Relaxed structures: R3m InSe(0001) on P63/mmc MoTe2(0001)

7 cells of InSe(0001) on 9 of MoTe2(0001), with [5-4-10] along [11-20]; the film is strained by +0.0% and +0.0% in the plane and +0.1% along its normal. The learned potential PET-MAD placed the film on the substrate, for up to three pairs of terminations. DFT then relaxed up to 6 Å on each side of the interface, with the rest of the substrate held and the rest of the film rigid, and the same atoms of each slab alone.

The interface (42 In, 36 Mo, 42 Se and 72 Te atoms), relaxed in r2SCAN+rVV10:
192
Lattice="10.6375 0 0 -5.3187 9.2123 0 0 0 64" pbc="T T F"
Te 1.768 1.024 6.723
Te 5.314 1.024 6.723
Te 8.86 1.024 6.723
Te -0.005 4.094 6.723
Te 3.541 4.094 6.723
Te 7.087 4.094 6.723
Te -1.778 7.165 6.723
Te 1.768 7.165 6.723
Te 5.314 7.165 6.723
Mo -0.007 2.048 8.512
Mo 3.539 2.048 8.512
Mo 7.085 2.048 8.512
Mo -1.78 5.119 8.512
Mo 1.766 5.119 8.512
Mo 5.312 5.119 8.512
Mo -3.553 8.19 8.512
Mo -0.007 8.19 8.512
Mo 3.539 8.19 8.512
Te 1.767 1.024 10.306
Te 5.313 1.024 10.306
Te 8.859 1.024 10.306
Te -0.006 4.094 10.306
Te 3.54 4.094 10.306
Te 7.086 4.094 10.306
Te -1.779 7.165 10.306
Te 1.767 7.165 10.306
Te 5.313 7.165 10.306
Te 0 2.047 13.784
Te 3.546 2.047 13.784
Te 7.092 2.047 13.784
Te -1.773 5.118 13.784
Te 1.773 5.118 13.784
Te 5.319 5.118 13.784
Te -3.546 8.189 13.784
Te 0 8.189 13.784
Te 3.546 8.189 13.784
Mo 1.773 1.024 15.579
Mo 5.319 1.024 15.579
Mo 8.865 1.024 15.579
Mo 0 4.094 15.579
Mo 3.546 4.094 15.579
Mo 7.092 4.094 15.579
Mo -1.773 7.165 15.579
Mo 1.773 7.165 15.579
Mo 5.319 7.165 15.579
Te 0 2.047 17.375
Te 3.546 2.047 17.375
Te 7.092 2.047 17.375
Te -1.773 5.118 17.375
Te 1.773 5.118 17.375
Te 5.319 5.118 17.375
Te -3.546 8.189 17.375
Te 0 8.189 17.375
Te 3.546 8.189 17.375
Te 1.773 1.024 20.904
Te 5.319 1.024 20.904
Te 8.865 1.024 20.904
Te 0 4.094 20.904
Te 3.546 4.094 20.904
Te 7.092 4.094 20.904
Te -1.773 7.165 20.904
Te 1.773 7.165 20.904
Te 5.319 7.165 20.904
Mo 0 2.047 22.699
Mo 3.546 2.047 22.699
Mo 7.092 2.047 22.699
Mo -1.773 5.118 22.699
Mo 1.773 5.118 22.699
Mo 5.319 5.118 22.699
Mo -3.546 8.189 22.699
Mo 0 8.189 22.699
Mo 3.546 8.189 22.699
Te 1.773 1.024 24.494
Te 5.319 1.024 24.494
Te 8.865 1.024 24.494
Te 0 4.094 24.494
Te 3.546 4.094 24.494
Te 7.092 4.094 24.494
Te -1.773 7.165 24.494
Te 1.773 7.165 24.494
Te 5.319 7.165 24.494
Te 7.111 2.037 27.949
Te 3.552 2.056 27.95
Te 0.011 2.046 27.959
Te -1.76 5.11 27.959
Te 1.778 5.116 27.959
Te 5.337 5.119 27.958
Te -3.543 8.189 27.96
Te -0.002 8.177 27.951
Te 3.553 8.175 27.96
Mo 1.784 1.028 29.75
Mo 5.325 1.019 29.73
Mo 8.883 1.008 29.748
Mo 3.56 4.106 29.747
Mo 7.11 4.082 29.747
Mo 0.012 4.089 29.758
Mo -1.777 7.157 29.751
Mo 1.772 7.16 29.751
Mo 5.329 7.161 29.758
Te 0.012 2.041 31.549
Te 7.103 2.022 31.518
Te 3.567 2.06 31.519
Te -1.764 5.108 31.549
Te 1.783 5.119 31.549
Te 5.346 5.109 31.542
Te -3.541 8.199 31.547
Te -0.012 8.192 31.524
Te 3.544 8.173 31.546
Se 9.99 0.092 35.09
Se 3.14 1.386 35.12
Se 6.939 2.738 35.123
Se 0.107 4.036 35.072
Se 3.899 5.354 35.091
Se -2.932 6.666 35.087
Se 0.889 7.982 35.113
In 5.43 0.962 36.373
In 9.236 2.287 36.362
In 2.378 3.6 36.36
In 6.177 4.931 36.374
In -0.651 6.222 36.358
In 3.163 7.547 36.374
In -3.7 8.847 36.375
In 2.385 3.598 39.149
In -0.653 6.229 39.148
In 5.427 0.965 39.155
In 9.227 2.281 39.15
In 6.184 4.917 39.155
In 3.15 7.546 39.155
In -3.694 8.859 39.155
Se 9.985 0.088 40.418
Se 3.146 1.404 40.418
Se 6.946 2.72 40.418
Se 0.107 4.036 40.418
Se 3.906 5.352 40.418
Se -2.932 6.668 40.418
Se 0.867 7.984 40.418
Se 7.705 0.527 43.527
Se 0.867 1.843 43.527
Se 4.666 3.159 43.527
Se -2.172 4.475 43.527
Se 1.627 5.791 43.527
Se 5.426 7.107 43.527
Se -1.413 8.423 43.527
In 9.985 0.088 44.799
In 3.146 1.404 44.799
In 6.946 2.72 44.799
In 0.107 4.036 44.799
In 3.906 5.352 44.799
In -2.932 6.668 44.799
In 0.867 7.984 44.799
In 9.985 0.088 47.59
In 3.146 1.404 47.59
In 6.946 2.72 47.59
In 0.107 4.036 47.59
In 3.906 5.352 47.59
In -2.932 6.668 47.59
In 0.867 7.984 47.59
Se 7.705 0.527 48.862
Se 0.867 1.843 48.862
Se 4.666 3.159 48.862
Se -2.172 4.475 48.862
Se 1.627 5.791 48.862
Se 5.426 7.107 48.862
Se -1.413 8.423 48.862
Se 5.426 0.965 51.97
Se 9.225 2.281 51.97
Se 2.387 3.598 51.97
Se 6.186 4.913 51.97
Se -0.653 6.23 51.97
Se 3.146 7.546 51.97
Se -3.692 8.862 51.97
In 7.705 0.527 53.243
In 0.867 1.843 53.243
In 4.666 3.159 53.243
In -2.172 4.475 53.243
In 1.627 5.791 53.243
In 5.426 7.107 53.243
In -1.413 8.423 53.243
In 7.713 0.527 56.041
In 0.875 1.843 56.041
In 4.674 3.159 56.041
In -2.164 4.475 56.041
In 1.635 5.791 56.041
In 5.434 7.107 56.041
In -1.405 8.423 56.041
Se 5.434 0.964 57.313
Se 9.233 2.28 57.313
Se 2.395 3.596 57.313
Se 6.194 4.912 57.313
Se -0.644 6.228 57.313
Se 3.155 7.544 57.313
Se -3.684 8.86 57.313

The strained slab of R3m InSe(0001) alone (42 In and 42 Se atoms), relaxed in r2SCAN+rVV10:
84
Lattice="10.6375 0 0 -5.3187 9.2123 0 0 0 35.84" pbc="T T F"
Se 9.992 0.088 6.805
Se 3.153 1.404 6.805
Se 6.952 2.72 6.805
Se 0.114 4.036 6.805
Se 3.913 5.352 6.805
Se -2.925 6.668 6.805
Se 0.874 7.984 6.805
In 5.432 0.966 8.079
In 9.231 2.282 8.079
In 2.393 3.598 8.079
In 6.192 4.914 8.079
In -0.647 6.23 8.079
In 3.153 7.546 8.079
In -3.686 8.862 8.079
In 5.424 0.965 10.872
In 9.223 2.281 10.872
In 2.384 3.598 10.872
In 6.184 4.914 10.872
In -0.655 6.23 10.872
In 3.144 7.546 10.872
In -3.694 8.862 10.872
Se 9.981 0.089 12.14
Se 3.143 1.405 12.14
Se 6.942 2.721 12.14
Se 0.104 4.037 12.14
Se 3.903 5.353 12.14
Se -2.936 6.669 12.14
Se 0.864 7.985 12.14
Se 7.702 0.528 15.248
Se 0.864 1.844 15.248
Se 4.663 3.16 15.248
Se -2.176 4.476 15.248
Se 1.623 5.792 15.248
Se 5.423 7.108 15.248
Se -1.416 8.424 15.248
In 9.981 0.089 16.521
In 3.143 1.405 16.521
In 6.942 2.721 16.521
In 0.104 4.037 16.521
In 3.903 5.353 16.521
In -2.936 6.669 16.521
In 0.864 7.985 16.521
In 9.981 0.089 19.312
In 3.143 1.405 19.312
In 6.942 2.721 19.312
In 0.104 4.037 19.312
In 3.903 5.353 19.312
In -2.936 6.669 19.312
In 0.864 7.985 19.312
Se 7.702 0.528 20.584
Se 0.864 1.844 20.584
Se 4.663 3.16 20.584
Se -2.176 4.476 20.584
Se 1.623 5.792 20.584
Se 5.423 7.108 20.584
Se -1.416 8.424 20.584
Se 5.423 0.966 23.692
Se 9.222 2.282 23.692
Se 2.383 3.598 23.692
Se 6.182 4.914 23.692
Se -0.656 6.231 23.692
Se 3.143 7.546 23.692
Se -3.695 8.863 23.692
In 7.702 0.528 24.965
In 0.864 1.844 24.965
In 4.663 3.16 24.965
In -2.176 4.476 24.965
In 1.623 5.792 24.965
In 5.423 7.108 24.965
In -1.416 8.424 24.965
In 7.71 0.528 27.762
In 0.872 1.844 27.762
In 4.671 3.16 27.762
In -2.168 4.476 27.762
In 1.631 5.792 27.762
In 5.43 7.108 27.762
In -1.408 8.424 27.762
Se 5.431 0.965 29.035
Se 9.23 2.281 29.035
Se 2.392 3.597 29.035
Se 6.191 4.913 29.035
Se -0.648 6.229 29.035
Se 3.151 7.545 29.035
Se -3.687 8.861 29.035
